Relaxed point defects in ZnAl2S4 (I-4)

Each is one defect in a periodic cell, named by the atoms that it adds and removes. Nearby atoms may have rearranged, and its site needn't be the most stable one. Unless it was free, the lattice is the bulk crystal's, which may come from another functional.

Zn in place of one S atom (Al16S31Zn9, charge -1, atomic moments summing to 0.5 μB), loosely relaxed in r2SCAN+rVV10:
56
Lattice="-10.5572 0 0 0 -10.5572 0 -5.2786 -5.2786 10.3161" pbc="T T T"
Al -2.627 -7.981 0.032
Zn -10.444 -5.306 0.119
S -3.95 -9.269 1.343
S -9.182 -9.233 1.323
S -6.639 -6.647 1.316
S -1.354 -6.643 1.332
S -3.922 -3.927 1.324
S -6.624 -1.334 1.29
S -1.35 -1.339 1.347
S -9.091 -3.892 1.405
Al -5.308 -7.951 2.586
Al -10.574 -7.943 2.567
Al -10.513 -2.591 2.608
Al -5.294 -2.633 2.565
S -12.02 -9.305 3.608
S -9.259 -6.518 3.711
S -4.033 -11.825 3.825
S -6.619 -9.27 3.845
S -4.006 -6.542 3.777
S -11.849 -3.997 3.773
S -6.597 -3.945 3.849
S -9.31 -11.741 3.866
Al -10.708 -10.366 5.148
Zn -2.643 -7.944 5.069
Al -10.537 -5.282 5.087
Al -5.293 -5.267 5.132
Zn -2.659 -2.645 5.114
Zn -7.95 -13.082 5.194
Al -5.333 -10.548 5.189
Zn -8.046 -7.925 5.2
S -11.875 -11.897 6.442
S -11.813 -6.601 6.423
S -3.984 -9.264 6.477
S -6.518 -6.573 6.468
S -9.274 -4.011 6.465
S -3.991 -4.002 6.47
S -6.605 -11.774 6.565
Zn -9.517 -9.065 6.784
Al -13.187 -10.602 7.692
Al -13.176 -5.305 7.686
Al -7.885 -5.296 7.694
Al -7.921 -10.402 7.915
S -11.886 -14.496 8.931
S -11.855 -9.236 8.928
S -14.454 -6.67 8.944
S -9.17 -6.706 8.921
S -6.607 -14.51 8.979
S -9.162 -12 9.025
S -14.479 -11.931 8.986
S -6.429 -9.199 9.128
Zn -10.526 -5.306 10.246
Al -13.182 -13.23 10.292
Zn -10.505 -10.619 10.285
Al -7.853 -7.955 10.314
Al -13.152 -7.938 10.283
Zn -15.808 -5.318 10.299

Zn in place of one S atom (Al16S31Zn9, charge -3, atomic moments summing to 0.4 μB), loosely relaxed in r2SCAN+rVV10:
56
Lattice="-10.5572 0 0 0 -10.5572 0 -5.2786 -5.2786 10.3161" pbc="T T T"
Al -7.966 -7.913 0.017
Al -2.575 -7.902 0.015
Al -7.968 -2.647 0.021
Zn -5.28 -10.421 0.064
Zn -10.561 -5.199 0.15
Zn -0.059 -0.068 0.089
S -3.924 -3.957 1.115
S -6.631 -6.638 1.312
S -1.381 -1.406 1.288
S -6.622 -1.34 1.291
S -9.189 -9.22 1.357
S -3.869 -9.167 1.396
S -1.322 -6.636 1.421
S -9.145 -3.874 1.479
Al -5.215 -2.68 2.432
Al -5.271 -7.899 2.602
Al -10.582 -2.48 2.594
Al -10.528 -7.945 2.669
S -3.935 -11.882 3.7
S -11.89 -9.334 3.783
S -6.538 -9.297 3.774
S -3.973 -6.511 3.82
S -11.787 -4.011 3.805
S -6.521 -3.969 3.753
S -9.32 -11.709 3.924
S -9.187 -6.686 3.932
Zn -7.884 -13.094 5.074
Al -5.247 -10.615 5.052
Zn -13.139 -7.925 5.105
Al -10.465 -5.298 5.122
Al -5.284 -5.241 5.15
Zn -2.637 -2.68 5.085
Al -10.572 -10.395 5.422
Zn -7.894 -8.398 5.65
S -6.405 -11.94 6.436
S -4.006 -9.279 6.41
S -9.227 -3.919 6.421
S -11.956 -11.927 6.498
S -11.823 -6.541 6.482
S -6.512 -6.476 6.506
S -3.978 -3.975 6.479
Zn -9.767 -8.99 7.185
Al -7.795 -10.372 7.475
Al -13.298 -10.621 7.702
Al -13.185 -5.268 7.737
Al -7.832 -5.144 7.701
S -9.054 -11.965 8.926
S -11.924 -14.427 8.985
S -6.517 -14.421 9.003
S -12.046 -9.273 9.001
S -6.44 -9.22 8.97
S -14.47 -6.623 8.978
S -9.201 -6.335 8.984
S -14.563 -11.903 9.055
Al -8.546 -8.483 9.345
Zn -10.526 -10.702 10.177

Al in place of one S atom (Al17S31Zn8, charge +1), relaxed in r2SCAN+rVV10:
56
Lattice="-10.5572 0 0 0 -10.5572 0 -5.2786 -5.2786 10.3161" pbc="T T T"
Al -2.569 -2.688 0.035
Zn -5.189 -5.411 0.055
Zn -10.462 -5.281 0.091
S -9.171 -9.264 1.309
S -3.883 -9.287 1.269
S -6.653 -6.664 1.346
S -1.353 -6.644 1.304
S -3.919 -3.942 1.344
S -6.602 -1.338 1.302
S -9.086 -3.894 1.399
S -1.361 -1.322 1.352
Al -10.606 -8.004 2.507
Al -5.233 -7.976 2.505
Al -10.502 -2.559 2.614
Al -5.289 -2.648 2.595
S -12.023 -9.33 3.622
S -6.566 -9.331 3.746
S -9.326 -6.616 3.776
S -4.002 -6.557 3.767
S -11.824 -4.009 3.76
S -4.019 -11.842 3.853
S -9.327 -11.689 3.911
S -6.604 -3.955 3.881
Zn -7.637 -7.656 4.814
Zn -2.642 -7.95 5.049
Al -10.546 -5.262 5.114
Al -5.259 -5.266 5.132
Zn -2.629 -2.671 5.117
Zn -7.961 -13.068 5.199
Al -5.305 -10.554 5.202
Al -10.747 -10.339 5.198
S -11.839 -11.915 6.465
S -3.972 -9.252 6.481
S -11.777 -6.646 6.454
S -6.504 -6.63 6.479
S -9.276 -4.01 6.472
S -3.962 -4.025 6.481
S -6.7 -11.666 6.556
Al -10.041 -8.864 7.281
Al -13.22 -10.651 7.661
Al -13.166 -5.322 7.721
Al -7.898 -5.301 7.674
Al -7.992 -10.328 7.934
S -11.874 -14.492 8.922
S -6.591 -14.54 8.928
S -11.821 -9.3 8.927
S -9.198 -6.759 8.876
S -14.451 -6.704 8.936
S -9.19 -11.987 8.975
S -14.489 -11.93 8.994
S -6.455 -9.159 9.09
Zn -10.546 -5.301 10.24
Al -13.184 -13.239 10.286
Al -7.873 -13.243 10.271
Al -13.148 -7.907 10.31
Zn -15.808 -5.334 10.286

Al in place of one S atom (Al17S31Zn8, charge +3), loosely relaxed in r2SCAN+rVV10:
56
Lattice="-10.5572 0 0 0 -10.5572 0 -5.2786 -5.2786 10.3161" pbc="T T T"
Zn -5.334 -10.528 0.029
Al -7.924 -2.591 0.036
Zn -5.201 -5.378 0.092
Al -2.585 -2.698 0.071
S -9.161 -9.263 1.299
S -3.87 -9.267 1.298
S -6.655 -6.647 1.34
S -1.364 -6.638 1.298
S -9.163 -3.943 1.323
S -1.363 -1.323 1.342
S -3.894 -3.964 1.368
S -6.616 -1.352 1.353
Al -10.542 -7.958 2.487
Al -5.243 -7.956 2.518
Al -5.259 -2.657 2.612
Al -10.532 -2.623 2.567
S -9.22 -11.794 3.824
S -3.973 -11.832 3.843
S -11.83 -9.29 3.806
S -6.575 -9.328 3.751
S -9.258 -6.58 3.758
S -3.953 -6.575 3.766
S -11.84 -4.013 3.788
S -6.563 -4.03 3.833
Zn -7.626 -7.664 4.862
Al -10.637 -10.635 5.103
Zn -2.714 -8.002 5.072
Al -10.495 -5.255 5.077
Al -5.215 -5.29 5.132
Zn -13.176 -2.658 5.137
Zn -7.908 -2.66 5.139
Al -5.284 -10.553 5.158
S -11.779 -11.899 6.529
S -6.687 -11.741 6.473
S -4.014 -9.255 6.508
S -11.746 -6.682 6.455
S -6.477 -6.62 6.505
S -9.289 -4.001 6.481
S -3.915 -4.048 6.486
Al -10.283 -8.304 7.483
Al -7.874 -5.277 7.649
Al -13.233 -10.624 7.669
Al -7.98 -10.517 7.81
Al -13.164 -5.319 7.783
S -11.854 -14.479 8.931
S -6.612 -14.509 8.919
S -9.258 -11.952 8.942
S -6.622 -9.157 8.945
S -14.484 -6.696 8.942
S -9.216 -6.722 8.924
S -14.494 -11.935 8.951
S -11.861 -9.247 8.969
Al -13.186 -13.22 10.282
Al -7.895 -13.224 10.265
Zn -5.268 -10.568 10.291
Zn -5.27 -5.297 10.278

Al in place of one S atom (Al17S31Zn8, charge +5), loosely relaxed in r2SCAN+rVV10:
56
Lattice="-10.5572 0 0 0 -10.5572 0 -5.2786 -5.2786 10.3161" pbc="T T T"
Zn -10.545 -10.564 0.044
Al -2.571 -7.981 0.019
Al -7.924 -7.905 0.011
Zn -5.147 -5.429 0.079
Al -2.499 -2.76 0.07
S -6.409 -1.524 0.741
S -9.133 -9.257 1.348
S -1.34 -6.617 1.311
S -3.813 -4.04 1.323
S -3.792 -9.267 1.406
S -6.605 -6.649 1.353
S -9.142 -4.101 1.405
S -1.315 -1.406 1.381
Al -10.514 -7.927 2.507
Al -5.203 -2.692 2.468
Al -5.201 -7.933 2.566
Al -10.547 -2.792 2.568
S -9.223 -11.866 3.678
S -3.967 -11.837 3.707
S -6.578 -9.341 3.699
S -6.572 -3.989 3.694
S -11.877 -9.178 3.817
S -3.904 -6.532 3.786
S -11.869 -4.115 3.841
S -9.307 -6.571 3.853
Al -10.932 -10.923 4.685
Zn -7.57 -7.616 4.778
Al -5.262 -10.569 5.064
Al -5.23 -5.226 5.057
Zn -7.946 -2.698 5.068
Zn -2.69 -2.709 5.073
Zn -2.737 -7.949 5.17
Al -10.511 -5.266 5.211
S -11.766 -11.949 6.428
S -6.563 -11.889 6.357
S -6.43 -6.596 6.43
S -4.046 -9.287 6.477
S -9.266 -3.956 6.516
S -4.067 -3.919 6.47
S -11.838 -6.592 6.698
Al -13.265 -10.705 7.543
Al -7.753 -5.201 7.568
Al -13.345 -5.179 7.78
Al -7.497 -10.928 8.065
Al -11.032 -7.388 8.738
S -11.924 -14.366 8.869
S -14.49 -11.961 8.928
S -9.189 -12.018 8.933
S -6.508 -9.166 8.899
S -14.588 -6.677 8.92
S -6.555 -14.493 8.967
S -11.986 -9.393 9.004
S -8.995 -6.573 9.01
Zn -10.494 -15.426 10.254
Zn -15.777 -10.615 10.3
Al -13.461 -8.014 10.3

Al in place of one S atom (Al17S31Zn8, charge -1), loosely relaxed in r2SCAN+rVV10:
56
Lattice="-10.5572 0 0 0 -10.5572 0 -5.2786 -5.2786 10.3161" pbc="T T T"
Zn -5.24 -5.36 0.008
Al -2.574 -2.694 0.025
Al -2.646 -7.999 0.059
Zn -10.492 -5.301 0.131
S -9.179 -9.258 1.328
S -6.657 -6.655 1.333
S -3.94 -3.924 1.346
S -6.643 -1.337 1.31
S -3.964 -9.289 1.375
S -1.363 -6.673 1.351
S -9.114 -3.873 1.39
S -1.36 -1.334 1.352
Al -10.553 -7.956 2.582
Al -5.328 -7.955 2.613
Al -10.518 -2.573 2.624
Al -5.306 -2.624 2.587
S -9.241 -6.468 3.631
S -11.968 -9.325 3.662
S -4.062 -11.806 3.848
S -3.997 -6.538 3.771
S -11.846 -3.997 3.77
S -9.33 -11.74 3.924
S -6.654 -9.212 3.902
S -6.597 -3.953 3.857
Zn -2.654 -7.96 5.052
Al -10.515 -5.308 5.056
Al -5.261 -5.246 5.137
Zn -2.674 -2.65 5.088
Zn -7.96 -13.109 5.21
Al -5.378 -10.524 5.207
Al -10.737 -10.424 5.281
Zn -8.083 -7.78 5.311
S -11.797 -6.627 6.415
S -11.916 -11.971 6.487
S -3.976 -9.276 6.485
S -6.421 -6.542 6.502
S -9.275 -4.052 6.469
S -3.967 -3.989 6.477
S -6.662 -11.753 6.577
Al -9.6 -8.821 6.845
Al -13.207 -10.629 7.707
Al -13.162 -5.308 7.684
Al -7.863 -5.324 7.679
Al -8.028 -10.427 7.917
S -11.879 -14.514 8.95
S -11.857 -9.252 8.939
S -14.448 -6.668 8.935
S -9.172 -6.735 8.922
S -6.632 -14.523 9
S -14.497 -11.931 9.024
S -9.206 -12.034 9.054
S -6.49 -9.227 9.11
Al -13.187 -13.244 10.304
Al -13.162 -7.929 10.285
Zn -15.808 -5.32 10.296
Zn -10.535 -5.321 10.278

Al in place of one S atom (Al17S31Zn8, charge -3), relaxed in r2SCAN+rVV10:
56
Lattice="-10.5572 0 0 0 -10.5572 0 -5.2786 -5.2786 10.3161" pbc="T T T"
Zn -0.013 -10.565 0.018
Zn -5.263 -10.492 0.048
Al -7.903 -7.912 0.007
Al -7.968 -2.644 0.031
S -9.18 -9.213 1.325
S -6.592 -6.635 1.32
S -1.33 -6.646 1.315
S -3.907 -3.943 1.258
S -6.626 -1.359 1.314
S -1.372 -1.412 1.286
S -3.878 -9.211 1.392
S -9.196 -3.95 1.377
Al -5.249 -2.664 2.538
Al -10.557 -7.929 2.609
Al -5.258 -7.919 2.621
Al -10.562 -2.642 2.602
S -11.817 -9.367 3.732
S -9.23 -6.547 3.743
S -3.974 -11.852 3.771
S -9.292 -11.83 3.785
S -6.545 -9.269 3.811
S -3.942 -6.541 3.83
S -11.868 -4.037 3.802
S -6.542 -4.007 3.785
Zn -7.894 -13.107 5.095
Al -5.301 -10.584 5.127
Zn -13.097 -8.015 5.064
Al -10.5 -5.317 5.088
Zn -13.18 -2.63 5.136
Al -5.27 -5.278 5.165
Al -10.29 -10.35 5.427
Zn -8.239 -8.333 5.454
S -3.952 -9.292 6.438
S -9.244 -4.001 6.429
S -11.834 -11.92 6.453
S -6.538 -11.85 6.483
S -6.504 -6.563 6.463
S -11.871 -6.521 6.47
S -4.03 -3.928 6.491
Al -9.929 -8.626 7.153
Al -8.203 -10.347 7.427
Al -13.154 -10.62 7.653
Al -7.846 -5.271 7.658
Al -13.226 -5.234 7.717
S -9.162 -12.013 8.945
S -6.571 -9.282 8.922
S -11.897 -14.476 8.979
S -6.594 -14.481 8.977
S -14.458 -11.924 8.98
S -11.98 -9.238 9.041
S -14.485 -6.63 8.973
S -9.165 -6.526 9.026
Zn -10.462 -10.645 10.211
Al -7.861 -8.012 10.186
Al -7.911 -13.204 10.309
Zn -5.275 -10.549 10.294

Al in place of one S atom (Al17S31Zn8, charge +2, atomic moments summing to 0.4 μB), relaxed in r2SCAN+rVV10:
56
Lattice="-10.5572 0 0 0 -10.5572 0 -5.2786 -5.2786 10.3161" pbc="T T T"
Zn -10.498 -5.28 0.037
Al -7.899 -2.612 0.022
Zn -5.198 -5.395 0.087
Al -2.572 -2.693 0.059
S -9.17 -9.268 1.297
S -3.864 -9.281 1.268
S -6.653 -6.666 1.345
S -1.358 -6.647 1.288
S -6.603 -1.343 1.322
S -9.13 -3.908 1.379
S -3.911 -3.946 1.362
S -1.366 -1.318 1.354
Al -10.585 -7.992 2.492
Al -5.224 -7.974 2.501
Al -10.517 -2.572 2.613
Al -5.277 -2.648 2.612
S -11.939 -9.324 3.703
S -6.564 -9.333 3.732
S -9.302 -6.606 3.761
S -3.974 -6.563 3.756
S -11.834 -4.01 3.778
S -3.999 -11.835 3.859
S -9.281 -11.716 3.896
S -6.585 -3.985 3.873
Zn -7.608 -7.643 4.798
Zn -2.68 -7.977 5.049
Al -10.522 -5.267 5.095
Al -5.23 -5.279 5.132
Zn -13.173 -2.655 5.133
Zn -7.938 -13.127 5.182
Al -5.301 -10.547 5.184
Al -10.677 -10.436 5.199
S -11.812 -11.895 6.506
S -6.72 -11.666 6.523
S -3.989 -9.253 6.496
S -11.74 -6.698 6.457
S -6.492 -6.632 6.482
S -3.917 -4.054 6.481
S -9.282 -4.016 6.476
Al -10.174 -8.582 7.363
Al -13.235 -10.641 7.676
Al -7.891 -5.305 7.658
Al -13.147 -5.342 7.751
Al -8.023 -10.384 7.872
S -11.857 -14.493 8.921
S -6.601 -14.537 8.914
S -9.213 -6.777 8.879
S -14.463 -6.709 8.936
S -9.233 -11.958 8.957
S -14.5 -11.943 8.974
S -11.838 -9.275 8.952
S -6.533 -9.159 9.026
Al -7.883 -13.231 10.246
Al -13.184 -13.237 10.278
Zn -10.568 -5.285 10.28
Zn -5.261 -5.325 10.279

Al in place of one S atom (Al17S31Zn8, charge +4, atomic moments summing to 0.3 μB), relaxed in r2SCAN+rVV10:
56
Lattice="-10.5572 0 0 0 -10.5572 0 -5.2786 -5.2786 10.3161" pbc="T T T"
Al -2.622 -7.997 0.014
Zn -10.482 -5.301 0.007
Zn -5.354 -10.481 0.071
Zn -5.178 -5.381 0.097
Al -2.579 -2.72 0.069
Al -7.934 -2.585 0.051
S -9.151 -9.253 1.311
S -6.642 -6.633 1.338
S -1.357 -6.626 1.291
S -9.104 -3.999 1.337
S -1.346 -1.35 1.327
S -3.869 -9.287 1.363
S -3.884 -3.973 1.362
S -6.618 -1.348 1.355
Al -10.525 -7.936 2.479
Al -5.246 -7.942 2.537
Al -10.526 -2.703 2.502
Al -5.255 -2.656 2.6
S -9.233 -11.835 3.728
S -3.946 -11.831 3.815
S -6.588 -9.317 3.754
S -11.884 -9.221 3.772
S -9.275 -6.567 3.78
S -3.962 -6.535 3.761
S -11.859 -4.026 3.767
S -6.566 -4.033 3.81
Al -10.897 -10.873 4.782
Zn -7.607 -7.62 4.84
Al -5.254 -10.539 5.121
Zn -2.761 -7.964 5.076
Al -5.231 -5.271 5.141
Al -10.507 -5.226 5.075
Zn -7.952 -2.699 5.104
Zn -2.656 -2.698 5.132
S -6.593 -11.85 6.393
S -11.847 -6.579 6.45
S -11.768 -11.907 6.505
S -4.016 -9.248 6.506
S -6.483 -6.609 6.514
S -9.306 -3.984 6.495
S -3.98 -3.992 6.507
Al -13.228 -10.619 7.647
Al -10.462 -8.012 7.609
Al -7.859 -5.243 7.646
Al -13.227 -5.243 7.816
Al -7.585 -10.851 8.048
S -11.846 -14.452 8.937
S -14.473 -11.936 8.943
S -6.549 -9.15 8.944
S -14.489 -6.695 8.947
S -6.603 -14.5 8.953
S -9.223 -11.988 8.953
S -11.861 -9.237 8.975
S -9.197 -6.656 8.979
Al -13.175 -13.21 10.295
Zn -15.81 -5.297 10.292

Al in place of one S atom (Al17S31Zn8, charge -2, atomic moments summing to 0.3 μB), loosely relaxed in r2SCAN+rVV10:
56
Lattice="-10.5572 0 0 0 -10.5572 0 -5.2786 -5.2786 10.3161" pbc="T T T"
Al -2.629 -7.968 0.022
Zn -10.507 -5.297 0.06
S -9.174 -9.235 1.324
S -1.345 -6.661 1.331
S -6.619 -6.641 1.322
S -3.923 -3.938 1.296
S -1.355 -1.37 1.32
S -6.633 -1.342 1.299
S -3.92 -9.247 1.375
S -9.15 -3.913 1.381
Al -5.28 -2.64 2.546
Al -10.551 -7.943 2.591
Al -5.285 -7.931 2.607
Al -10.538 -2.618 2.606
S -11.917 -9.341 3.674
S -9.233 -6.49 3.663
S -9.306 -11.792 3.844
S -4.018 -11.827 3.797
S -6.594 -9.237 3.849
S -3.963 -6.534 3.792
S -11.857 -4.018 3.786
S -6.568 -3.975 3.812
Zn -2.599 -7.981 5.065
Al -10.508 -5.317 5.072
Al -5.256 -5.253 5.139
Zn -2.661 -2.646 5.103
Zn -7.929 -13.113 5.154
Al -5.333 -10.553 5.16
Al -10.573 -10.422 5.293
Zn -8.092 -7.968 5.338
S -11.839 -6.566 6.437
S -9.252 -4.032 6.449
S -11.882 -11.954 6.459
S -6.586 -11.812 6.525
S -3.967 -9.285 6.461
S -6.443 -6.543 6.481
S -4.006 -3.949 6.485
Al -9.693 -8.795 6.893
Al -13.176 -10.619 7.68
Al -8.062 -10.413 7.716
Al -13.194 -5.268 7.693
Al -7.852 -5.304 7.677
S -14.466 -6.653 8.944
S -11.887 -14.486 8.954
S -6.602 -14.5 8.982
S -9.176 -12.025 8.998
S -14.472 -11.933 8.994
S -6.514 -9.25 9.03
S -11.925 -9.241 8.984
S -9.161 -6.625 8.981
Zn -10.498 -10.634 10.25
Zn -10.529 -15.82 10.301
Al -13.178 -13.216 10.311
Al -7.854 -7.984 10.27
Al -13.201 -7.93 10.306
Zn -15.815 -5.307 10.304

Al in place of one Zn atom (Al33S64Zn15, charge +1), relaxed in r2SCAN+rVV10:
112
Lattice="0 -10.5572 -10.3161 -10.5572 0 -10.3161 10.5572 0 -10.3161" pbc="T T T"
S -1.312 -9.298 -27.122
Al -5.281 -10.554 -25.782
Zn 2.644 -7.925 -25.781
S -1.266 -6.586 -24.45
S -4.012 -9.263 -24.436
S 1.27 -9.254 -24.44
Al 2.638 -10.555 -23.205
S -6.62 -9.201 -21.975
S -1.343 -9.19 -21.973
S 3.939 -9.186 -21.975
S -3.931 -6.641 -21.973
S 1.346 -6.645 -21.973
S -1.336 -3.911 -21.983
Zn 5.263 -10.551 -20.633
Al -2.637 -7.918 -20.631
Al 2.638 -7.922 -20.628
Al 7.899 -7.902 -20.591
Zn -0.007 -5.296 -20.641
Al 2.657 -2.656 -20.591
S -9.244 -9.233 -19.332
S -3.913 -9.217 -19.293
S 1.368 -9.22 -19.291
S 6.647 -9.227 -19.281
S -6.663 -6.629 -19.29
S -1.373 -6.612 -19.289
S 3.914 -6.621 -19.291
S -3.896 -3.929 -19.291
S 1.358 -3.944 -19.29
S -1.316 -1.323 -19.331
Al -5.277 -7.922 -18.056
Al -0.002 -7.919 -18.065
Al 5.271 -7.92 -18.045
Al 10.517 -7.91 -18.016
Al 0.039 -2.648 -18.016
S -6.574 -9.285 -16.813
S -1.297 -9.288 -16.825
S 3.975 -9.292 -16.814
S -9.26 -6.567 -16.82
S 6.573 -6.554 -16.815
S -3.985 -6.55 -16.82
S 1.29 -6.548 -16.825
S -6.571 -4.007 -16.821
S -1.298 -3.991 -16.82
S 3.983 -4.005 -16.815
S -3.984 -1.273 -16.81
S 1.311 -1.261 -16.804
Zn -2.633 -7.915 -15.493
Zn 2.641 -7.904 -15.491
Zn 7.902 -7.917 -15.462
Al -5.279 -5.279 -15.471
Al 0.003 -5.279 -15.474
Al 5.279 -5.278 -15.471
Al 10.553 -5.279 -15.474
Zn -2.644 -2.635 -15.463
Zn 2.655 -2.642 -15.462
Al -0.001 0 -15.452
Al 5.28 -0.002 -15.467
S -3.991 -9.253 -14.126
S 1.257 -9.241 -14.141
S -6.548 -6.578 -14.129
S -1.272 -6.58 -14.136
S 4.004 -6.578 -14.134
S -9.286 -3.979 -14.134
S -4.011 -3.979 -14.127
S 1.265 -3.971 -14.133
S 6.551 -3.978 -14.131
S -6.567 -1.305 -14.127
S -1.269 -1.304 -14.125
S 4.011 -1.294 -14.122
Al 2.645 -10.519 -12.938
Al -7.921 -5.281 -12.899
Al -2.636 -5.277 -12.901
Al 2.638 -5.272 -12.909
Al 7.919 -5.285 -12.909
Al -2.637 -0.002 -12.889
Al 7.911 -0.038 -12.937
S -3.922 -6.66 -11.658
S 1.336 -6.647 -11.667
S -6.634 -3.898 -11.656
S -1.347 -3.914 -11.655
S 3.931 -3.917 -11.655
S -3.939 -1.372 -11.659
S 1.343 -1.37 -11.658
S 6.62 -1.358 -11.659
S -1.328 -9.244 -11.614
S -9.23 -1.315 -11.617
Al 2.655 -7.901 -10.351
Al 7.902 -2.657 -10.351
Zn -5.279 -5.28 -10.318
Zn 0.007 -5.265 -10.323
Zn 5.278 -5.28 -10.32
Al -2.639 -2.636 -10.311
Al 2.636 -2.639 -10.314
Zn -5.264 -0.009 -10.317
Zn 0 -0.002 -10.321
S -1.361 -6.614 -8.972
S -3.917 -3.937 -8.977
S 1.372 -3.945 -8.973
S -6.648 -1.332 -8.964
S -1.37 -1.337 -8.974
S 3.912 -1.34 -8.974
Al -5.272 -2.638 -7.728
Al 0.002 -2.638 -7.749
Al 5.278 -2.635 -7.739
S -1.289 -4.01 -6.511
S -3.976 -1.266 -6.497
S 1.298 -1.271 -6.508
Zn -2.642 -2.656 -5.177
Zn 2.633 -2.646 -5.176
Al 0 -0.001 -5.174
S -1.26 -1.316 -3.827
Al 0 -0.001 0

Zn in place of one Al atom (Al31S64Zn17, charge -1), relaxed in r2SCAN+rVV10:
112
Lattice="0 -10.5572 -10.3161 -10.5572 0 -10.3161 10.5572 0 -10.3161" pbc="T T T"
Al -0.039 -7.928 -28.337
S -1.345 -9.284 -27.181
Al -5.265 -10.555 -25.788
Zn -2.61 -7.948 -25.835
Zn 2.609 -7.95 -25.75
Al 0.004 -5.293 -25.787
S -3.991 -9.264 -24.455
S -1.281 -6.581 -24.455
S 1.276 -9.211 -24.394
Al 7.919 -10.555 -23.203
Al 2.629 -10.517 -23.237
Al -2.637 -5.285 -23.217
S -6.628 -9.194 -21.964
S -1.357 -9.204 -21.981
S 3.95 -9.19 -21.962
S -3.937 -6.649 -21.975
S 1.35 -6.646 -21.971
S -1.344 -3.914 -21.977
Zn 5.279 -10.551 -20.629
Al -2.639 -7.93 -20.638
Al 2.646 -7.923 -20.633
Zn 0.006 -5.28 -20.642
Al -2.627 -2.639 -20.622
Al 2.635 -2.647 -20.624
Zn 0.001 -0.001 -20.613
S -9.206 -9.201 -19.281
S -3.918 -9.214 -19.288
S 1.363 -9.217 -19.296
S 6.642 -9.208 -19.29
S -6.645 -6.621 -19.29
S -1.362 -6.628 -19.299
S 3.913 -6.622 -19.289
S -3.913 -3.938 -19.291
S 1.363 -3.95 -19.3
S -1.352 -1.357 -19.28
Al 0.002 -7.92 -18.056
Al -5.284 -7.92 -18.044
Al 5.282 -7.914 -18.048
Al -5.273 -2.639 -18.044
Al 0.038 -2.631 -18.021
Al 5.274 -2.645 -18.048
S 1.344 -1.275 -16.864
S -6.581 -9.279 -16.809
S -1.296 -9.286 -16.814
S 3.984 -9.288 -16.816
S -9.262 -6.563 -16.808
S -3.981 -6.554 -16.81
S 1.291 -6.551 -16.812
S 6.572 -6.545 -16.814
S -6.577 -4.005 -16.811
S -1.296 -3.995 -16.807
S 3.984 -4.014 -16.815
S -3.977 -1.279 -16.808
Zn -2.639 -7.919 -15.47
Zn 2.64 -7.919 -15.484
Al -5.279 -5.279 -15.467
Al -0.004 -5.265 -15.471
Al 5.278 -5.28 -15.477
Zn -7.918 -2.641 -15.471
Zn 2.61 -2.612 -15.519
Zn -0.001 -0.001 -15.47
Al 5.263 -0.005 -15.472
Zn -2.612 -2.611 -15.434
S -4.005 -9.268 -14.133
S 1.275 -9.262 -14.133
S -6.549 -6.572 -14.132
S -1.274 -6.573 -14.131
S 4.001 -6.577 -14.136
S -9.283 -3.985 -14.13
S -4.011 -3.987 -14.13
S 1.28 -3.977 -14.137
S 6.556 -3.982 -14.137
S -6.554 -1.292 -14.134
S -1.277 -1.348 -14.08
S 3.99 -1.295 -14.138
Al -7.913 -5.282 -12.894
Al -2.645 -5.278 -12.894
Al 2.637 -5.274 -12.9
Al -7.919 -0.003 -12.888
Al -2.63 -0.042 -12.922
S -3.938 -6.649 -11.655
S 1.343 -6.644 -11.66
S -6.62 -3.91 -11.657
S -1.351 -3.916 -11.652
S 3.937 -3.91 -11.658
S -9.216 -1.367 -11.65
S 1.356 -1.355 -11.665
S -1.34 -9.192 -11.65
S -3.949 -1.369 -11.646
S 6.627 -1.365 -11.647
Al -2.635 -7.913 -10.308
Al 2.627 -7.919 -10.307
Zn -5.279 -5.279 -10.318
Zn -0.006 -5.281 -10.323
Zn 5.278 -5.28 -10.321
Al -2.647 -2.638 -10.316
Al 2.639 -2.628 -10.321
Zn -5.279 -0.009 -10.314
Zn -0.001 -0.001 -10.339
S -1.365 -6.609 -8.983
S -3.914 -3.938 -8.972
S 1.362 -3.931 -8.983
S -6.644 -1.35 -8.975
S -1.365 -1.342 -8.979
S 3.918 -1.345 -8.97
Al -0.002 -2.639 -7.74
S -1.291 -4.009 -6.497
S -3.985 -1.271 -6.499
S 1.295 -1.274 -6.497
Zn -2.639 -2.64 -5.169
Al 0 -0.001 -5.155
S -1.276 -1.296 -3.817
